Relaxed structures from a DFT study of tricarbonyl(1,3-cyclohexadiene)ruthenium adsorbed on amorphous Si2N2O with 1.7 NH2, 3.4 OH and 3.4 NH per nm²

They can include metastable forms and reference structures, such as a clean host or a free molecule. Learned potentials proposed many of the starting structures, and made any amorphous part.

A slab (C9H32N38O21RuSi35), relaxed in r2SCAN+rVV10 with the first 43 atoms held:
136
Lattice="10.922 0 0 0.0679 10.7905 0 0 0 33" pbc="T T F"
H 0.708 9.594 5
H 10.115 7.177 5.79
N 0.896 10.101 5.853
H 7.609 5.787 5.981
H 4.85 7.588 6.139
H 3.106 3.447 6.18
H 0.412 4.178 6.151
H 6.426 8.573 6.28
H 3.903 5.499 6.486
H 7.761 3.693 6.649
O 9.733 1.228 6.785
H 4.053 0.94 6.923
N 7.094 8.241 6.956
Si 10.594 10.637 6.956
N 2.712 3.195 7.079
Si 4.576 6.609 7.206
Si 7.427 6.565 7.23
Si 10.137 7.73 7.165
N 9.49 9.339 7.226
N 7.232 0.273 7.261
Si 1.631 9.395 7.302
H 3.095 9.39 7.338
N 7.762 3.068 7.436
Si 1.142 3.917 7.402
H 6.286 0.528 7.525
Si 8.35 1.5 7.583
N 0.922 7.84 7.628
Si 3.59 1.934 7.909
Si 7.85 9.495 7.861
N 6.018 6.035 8.082
N 8.939 6.819 8.06
N 0.775 10.541 8.269
N 3.588 7.161 8.469
O 0.424 2.97 8.571
N 1.164 5.246 8.554
Si 1.85 6.815 8.665
O 4.874 2.335 8.835
O 2.588 1.441 9.069
Si 8.107 3.356 9.133
N 8.503 1.684 9.304
N 9.365 4.446 9.44
Si 9.002 6.091 9.548
Si 0.161 4.258 9.594
Si 1.456 0.442 9.607
N 7.652 9.658 9.616
Si 6.161 5.466 9.728
N 6.686 3.828 9.954
Si 3.834 7.181 10.186
Si 7.765 0.537 10.256
Si 5.567 2.564 10.291
O 10.336 6.606 10.293
N 2.103 7.258 10.347
O 2.448 10.037 10.27
N 7.522 6.309 10.384
O 4.797 5.896 10.499
N 0.43 1.044 10.883
N 6.265 1.107 10.97
O 4.391 8.386 11.13
Si 1.801 8.783 11.064
N 0.13 9.109 11.071
O 4.598 3.364 11.3
N 0.424 4.02 11.322
Si 7.956 9.214 11.332
N 8.798 10.732 11.539
Si 10.419 7.642 11.552
Si 10.466 10.617 11.678
Si 0.835 2.417 11.868
Si 7.996 6.409 12.026
N 8.82 7.912 11.975
N 2.454 2.224 12.33
N 6.639 9.344 12.443
Si 5.932 0.193 12.468
Si 3.68 3.373 12.603
Si 3.984 8.984 12.648
Si 10.745 5.075 12.706
N 0.362 6.745 12.704
N 2.307 8.689 12.714
N 8.982 5.153 12.752
N 4.317 10.689 12.78
O 3.166 4.816 13.103
O 10.9 2.152 13.262
N 6.86 6.445 13.276
O 10.737 10.475 13.304
Si 3.249 1.138 13.432
O 6.614 1.046 13.693
Si 6.441 8.086 13.713
Si 1.374 7.678 13.773
N 4.37 2.436 13.89
N 4.763 8.187 13.927
O 6.76 3.773 13.982
Si 7.73 5.081 14.002
Si 0.332 0.885 14.233
N 0.595 4.579 14.158
H 4.245 7.399 14.313
Si 6.016 2.382 14.414
N 2.014 0.708 14.538
H 0.33 3.682 14.535
Si 2.238 5.013 14.466
H 10.804 9.119 14.509
N 2.35 6.68 14.764
O 0.502 8.487 14.899
O 7.295 8.467 15.056
H 2.226 0.074 15.3
H 3.365 3.404 15.449
H 7.815 7.729 15.405
N 8.406 5.401 15.529
H 9.416 5.445 15.579
H 9.543 0.903 15.661
O 10.504 0.96 15.664
O 2.802 4.148 15.719
H 2.33 6.949 15.743
H 3.862 9.256 15.774
N 6.283 2.168 16.081
H 8.017 4.99 16.363
O 5.481 5.819 16.359
H 6.127 1.253 16.478
H 6.018 2.89 16.734
C 3.784 9.429 16.843
C 4.861 6.524 17.024
H 1.624 9.124 17.022
H 5.902 9.459 17.155
C 2.553 9.336 17.542
C 4.948 9.567 17.665
Ru 3.86 7.68 18.165
C 2.46 6.392 18.399
H 4.998 0.749 18.494
O 1.597 5.659 18.569
C 4.918 10.511 18.849
C 2.668 9.388 18.969
H 1.77 9.154 19.531
H 5.76 10.292 19.508
H 3.009 0.587 19.629
C 3.586 10.406 19.609
C 4.82 7.383 19.788
H 3.759 10.131 20.651
O 5.399 7.276 20.77

A slab (C9H32N38O21RuSi35), relaxed in r2SCAN+rVV10 with the first 43 atoms held:
136
Lattice="10.922 0 0 0.0679 10.7905 0 0 0 33" pbc="T T F"
H 0.708 9.594 5
H 10.115 7.177 5.79
N 0.896 10.101 5.853
H 7.609 5.787 5.981
H 4.85 7.588 6.139
H 3.106 3.447 6.18
H 0.412 4.178 6.151
H 6.426 8.573 6.28
H 3.903 5.499 6.486
H 7.761 3.693 6.649
O 9.733 1.228 6.785
H 4.053 0.94 6.923
N 7.094 8.241 6.956
Si 10.594 10.637 6.956
N 2.712 3.195 7.079
Si 4.576 6.609 7.206
Si 7.427 6.565 7.23
Si 10.137 7.73 7.165
N 9.49 9.339 7.226
N 7.232 0.273 7.261
Si 1.631 9.395 7.302
H 3.095 9.39 7.338
N 7.762 3.068 7.436
Si 1.142 3.917 7.402
H 6.286 0.528 7.525
Si 8.35 1.5 7.583
N 0.922 7.84 7.628
Si 3.59 1.934 7.909
Si 7.85 9.495 7.861
N 6.018 6.035 8.082
N 8.939 6.819 8.06
N 0.775 10.541 8.269
N 3.588 7.161 8.469
O 0.424 2.97 8.571
N 1.164 5.246 8.554
Si 1.85 6.815 8.665
O 4.874 2.335 8.835
O 2.588 1.441 9.069
Si 8.107 3.356 9.133
N 8.503 1.684 9.304
N 9.365 4.446 9.44
Si 9.002 6.091 9.548
Si 0.161 4.258 9.594
Si 1.457 0.44 9.608
N 7.649 9.659 9.615
Si 6.16 5.465 9.727
N 6.686 3.828 9.954
Si 3.834 7.179 10.187
Si 7.763 0.538 10.256
Si 5.565 2.567 10.292
O 10.335 6.607 10.294
N 2.103 7.257 10.347
O 2.448 10.036 10.273
N 7.521 6.31 10.38
O 4.796 5.893 10.498
N 0.431 1.042 10.885
N 6.266 1.111 10.973
O 4.392 8.378 11.138
Si 1.803 8.78 11.068
N 0.132 9.108 11.074
O 4.598 3.369 11.3
N 0.421 4.02 11.322
Si 7.955 9.214 11.329
N 8.796 10.731 11.537
Si 10.418 7.642 11.554
Si 10.463 10.615 11.68
Si 0.834 2.418 11.866
Si 7.994 6.41 12.021
N 8.818 7.912 11.973
N 2.454 2.232 12.323
N 6.637 9.343 12.439
Si 5.93 0.191 12.468
Si 3.679 3.379 12.604
Si 10.74 5.075 12.704
N 8.978 5.154 12.747
N 0.359 6.745 12.706
N 2.31 8.679 12.719
Si 3.986 8.982 12.655
N 4.315 10.689 12.767
O 3.163 4.819 13.113
O 10.903 2.15 13.262
N 6.853 6.441 13.267
O 10.72 10.47 13.308
Si 3.247 1.136 13.416
O 6.605 1.035 13.706
Si 6.442 8.083 13.707
Si 1.374 7.672 13.778
N 4.367 2.433 13.884
N 4.768 8.202 13.944
O 6.765 3.76 13.963
Si 7.722 5.076 13.992
Si 0.331 0.878 14.228
N 0.583 4.578 14.158
H 4.246 7.425 14.345
Si 6.01 2.381 14.411
N 2.014 0.677 14.509
H 0.319 3.679 14.53
Si 2.227 5.004 14.471
H 10.799 9.108 14.522
N 2.343 6.672 14.782
O 0.512 8.487 14.905
O 7.319 8.461 15.039
H 2.283 10.735 15.18
H 7.823 7.716 15.396
H 3.356 3.393 15.451
N 8.391 5.394 15.524
H 9.401 5.451 15.57
H 9.551 0.91 15.663
O 10.511 0.966 15.663
O 2.766 4.117 15.719
H 2.239 6.924 15.76
H 3.303 9.049 15.927
N 6.269 2.2 16.086
O 5.401 5.725 16.112
H 8.019 4.947 16.348
H 6.061 1.308 16.511
H 5.687 9.506 16.455
H 6 2.95 16.706
C 4.995 6.481 16.879
C 3.536 9.315 16.955
C 4.921 9.554 17.223
H 2.316 0.3 17.299
H 1.504 9.605 17.563
C 2.474 10.081 17.717
Ru 4.376 7.678 18.232
C 2.66 6.913 18.578
C 5.248 9.66 18.599
O 1.603 6.516 18.767
H 6.277 9.737 18.928
C 2.823 10.168 19.21
H 2.81 0.425 19.531
C 4.144 9.491 19.501
C 5.388 6.743 19.552
H 2.042 9.705 19.816
O 5.977 6.202 20.373
H 4.397 9.402 20.553

A slab (C9H32N38O21RuSi35), relaxed in r2SCAN+rVV10 with the first 43 atoms held:
136
Lattice="10.922 0 0 0.0679 10.7905 0 0 0 33" pbc="T T F"
H 0.708 9.594 5
H 10.115 7.177 5.79
N 0.896 10.101 5.853
H 7.609 5.787 5.981
H 4.85 7.588 6.139
H 3.106 3.447 6.18
H 0.412 4.178 6.151
H 6.426 8.573 6.28
H 3.903 5.499 6.486
H 7.761 3.693 6.649
O 9.733 1.228 6.785
H 4.053 0.94 6.923
N 7.094 8.241 6.956
Si 10.594 10.637 6.956
N 2.712 3.195 7.079
Si 4.576 6.609 7.206
Si 7.427 6.565 7.23
Si 10.137 7.73 7.165
N 9.49 9.339 7.226
N 7.232 0.273 7.261
Si 1.631 9.395 7.302
H 3.095 9.39 7.338
N 7.762 3.068 7.436
Si 1.142 3.917 7.402
H 6.286 0.528 7.525
Si 8.35 1.5 7.583
N 0.922 7.84 7.628
Si 3.59 1.934 7.909
Si 7.85 9.495 7.861
N 6.018 6.035 8.082
N 8.939 6.819 8.06
N 0.775 10.541 8.269
N 3.588 7.161 8.469
O 0.424 2.97 8.571
N 1.164 5.246 8.554
Si 1.85 6.815 8.665
O 4.874 2.335 8.835
O 2.588 1.441 9.069
Si 8.107 3.356 9.133
N 8.503 1.684 9.304
N 9.365 4.446 9.44
Si 9.002 6.091 9.548
Si 0.161 4.258 9.594
Si 1.457 0.442 9.607
N 7.651 9.657 9.616
Si 6.161 5.466 9.729
N 6.686 3.828 9.955
Si 3.834 7.181 10.187
Si 7.764 0.536 10.256
Si 5.567 2.563 10.291
O 10.336 6.605 10.293
N 2.102 7.258 10.347
O 2.449 10.037 10.268
N 7.522 6.311 10.384
O 4.796 5.895 10.5
N 0.43 1.043 10.884
N 6.265 1.106 10.972
O 4.388 8.386 11.132
Si 1.804 8.784 11.064
N 0.132 9.11 11.068
O 4.599 3.362 11.302
N 0.428 4.019 11.32
Si 7.955 9.213 11.332
N 8.797 10.731 11.538
Si 10.422 7.643 11.551
Si 10.464 10.615 11.678
Si 0.837 2.415 11.866
Si 7.999 6.412 12.025
N 8.823 7.914 11.975
N 2.454 2.223 12.331
N 6.639 9.337 12.443
Si 5.929 0.186 12.468
Si 3.682 3.368 12.605
Si 10.748 5.077 12.697
N 8.988 5.152 12.737
N 0.364 6.747 12.703
N 2.305 8.692 12.714
Si 3.984 8.982 12.653
N 4.315 10.687 12.774
O 3.169 4.81 13.11
O 10.901 2.152 13.261
N 6.874 6.441 13.285
O 10.728 10.472 13.305
Si 3.247 1.131 13.433
O 6.611 1.032 13.698
Si 6.436 8.081 13.719
Si 1.376 7.681 13.773
N 4.368 2.431 13.894
O 6.77 3.751 13.934
N 4.762 8.181 13.926
Si 7.736 5.059 13.983
Si 0.329 0.881 14.23
N 0.589 4.582 14.155
H 4.234 7.411 14.331
Si 6.018 2.377 14.402
N 2.008 0.696 14.531
H 0.335 3.673 14.51
Si 2.232 5.012 14.462
H 10.81 9.12 14.518
N 2.352 6.678 14.761
O 0.506 8.484 14.904
O 7.274 8.463 15.074
H 2.226 0.022 15.255
H 7.846 7.755 15.397
H 3.348 3.401 15.456
N 8.416 5.325 15.522
H 9.426 5.402 15.549
H 9.533 0.897 15.644
O 10.493 0.966 15.658
O 2.772 4.138 15.723
H 2.358 6.967 15.732
N 6.298 2.199 16.076
O 5.464 5.495 16.141
H 8.077 4.801 16.314
O 4.068 10.068 16.435
H 6.104 1.294 16.48
H 5.987 2.931 16.697
C 5.093 6.278 16.896
C 4.224 9.082 17.002
H 2.076 6.01 17.533
H 1.07 8.301 17.546
Ru 4.469 7.576 18.143
C 2.384 6.763 18.253
C 1.396 7.884 18.501
C 6.259 8.022 18.652
H 2.033 9.931 18.875
H 0.499 7.465 18.972
O 7.327 8.302 18.96
C 3.173 6.263 19.34
C 2.012 8.971 19.395
H 3.42 5.214 19.456
C 3.419 8.604 19.821
C 3.726 7.254 20.184
H 1.4 9.124 20.292
H 3.963 9.379 20.353
H 4.424 6.999 20.972

A slab (C9H32N38O21RuSi35), relaxed in r2SCAN+rVV10 with the first 43 atoms held:
136
Lattice="10.922 0 0 0.0679 10.7905 0 0 0 33" pbc="T T F"
H 0.708 9.594 5
H 10.115 7.177 5.79
N 0.896 10.101 5.853
H 7.609 5.787 5.981
H 4.85 7.588 6.139
H 3.106 3.447 6.18
H 0.412 4.178 6.151
H 6.426 8.573 6.28
H 3.903 5.499 6.486
H 7.761 3.693 6.649
O 9.733 1.228 6.785
H 4.053 0.94 6.923
N 7.094 8.241 6.956
Si 10.594 10.637 6.956
N 2.712 3.195 7.079
Si 4.576 6.609 7.206
Si 7.427 6.565 7.23
Si 10.137 7.73 7.165
N 9.49 9.339 7.226
N 7.232 0.273 7.261
Si 1.631 9.395 7.302
H 3.095 9.39 7.338
N 7.762 3.068 7.436
Si 1.142 3.917 7.402
H 6.286 0.528 7.525
Si 8.35 1.5 7.583
N 0.922 7.84 7.628
Si 3.59 1.934 7.909
Si 7.85 9.495 7.861
N 6.018 6.035 8.082
N 8.939 6.819 8.06
N 0.775 10.541 8.269
N 3.588 7.161 8.469
O 0.424 2.97 8.571
N 1.164 5.246 8.554
Si 1.85 6.815 8.665
O 4.874 2.335 8.835
O 2.588 1.441 9.069
Si 8.107 3.356 9.133
N 8.503 1.684 9.304
N 9.365 4.446 9.44
Si 9.002 6.091 9.548
Si 0.161 4.258 9.594
Si 1.457 0.441 9.607
N 7.651 9.657 9.616
Si 6.161 5.466 9.728
N 6.686 3.828 9.954
Si 3.834 7.181 10.187
Si 7.764 0.536 10.255
Si 5.567 2.563 10.291
O 10.336 6.605 10.293
N 2.102 7.258 10.347
O 2.449 10.037 10.268
N 7.521 6.311 10.383
O 4.796 5.895 10.499
N 0.43 1.042 10.883
N 6.264 1.105 10.97
O 4.387 8.384 11.135
Si 1.804 8.784 11.065
N 0.132 9.11 11.069
O 4.6 3.362 11.301
N 0.427 4.019 11.321
Si 7.954 9.213 11.333
N 8.796 10.731 11.538
Si 10.421 7.643 11.551
Si 10.464 10.615 11.678
Si 0.836 2.415 11.866
Si 7.997 6.412 12.025
N 8.822 7.914 11.975
N 2.454 2.223 12.329
N 6.638 9.338 12.444
Si 5.928 0.186 12.467
Si 3.681 3.368 12.603
Si 10.745 5.077 12.696
N 8.985 5.152 12.738
N 0.363 6.746 12.704
N 2.305 8.69 12.716
Si 3.983 8.982 12.656
N 4.314 10.688 12.773
O 3.167 4.811 13.105
O 10.9 2.151 13.26
N 6.87 6.442 13.284
O 10.727 10.471 13.305
Si 3.245 1.132 13.431
O 6.611 1.034 13.695
Si 6.436 8.082 13.721
Si 1.375 7.68 13.774
N 4.367 2.432 13.893
O 6.767 3.753 13.94
N 4.763 8.186 13.932
Si 7.734 5.061 13.984
Si 0.329 0.881 14.23
N 0.587 4.58 14.155
H 4.235 7.418 14.341
Si 6.016 2.377 14.402
N 2.007 0.696 14.529
H 0.334 3.67 14.507
Si 2.23 5.01 14.457
H 10.807 9.118 14.518
N 2.35 6.675 14.762
O 0.505 8.483 14.904
O 7.281 8.462 15.072
H 2.226 0.022 15.253
H 3.346 3.395 15.443
H 7.841 7.746 15.4
N 8.414 5.333 15.522
H 9.424 5.406 15.549
H 9.532 0.897 15.642
O 10.492 0.966 15.658
O 2.772 4.131 15.715
H 2.348 6.956 15.736
N 6.295 2.189 16.075
O 5.471 5.466 16.204
H 8.071 4.817 16.318
H 6.12 1.278 16.474
O 3.873 9.949 16.511
H 5.983 2.913 16.704
C 5.029 6.209 16.96
C 4.044 8.967 17.079
H 1.985 5.833 17.469
H 0.905 8.091 17.497
C 2.239 6.577 18.219
Ru 4.302 7.454 18.207
C 1.209 7.661 18.454
C 6.051 7.953 18.803
H 0.308 7.204 18.881
H 1.766 9.716 18.895
O 7.092 8.268 19.165
C 3.002 6.075 19.323
H 3.277 5.032 19.425
C 1.757 8.745 19.394
C 3.157 8.411 19.865
C 3.491 7.062 20.21
H 1.108 8.86 20.27
H 3.656 9.189 20.434
H 4.167 6.81 21.019
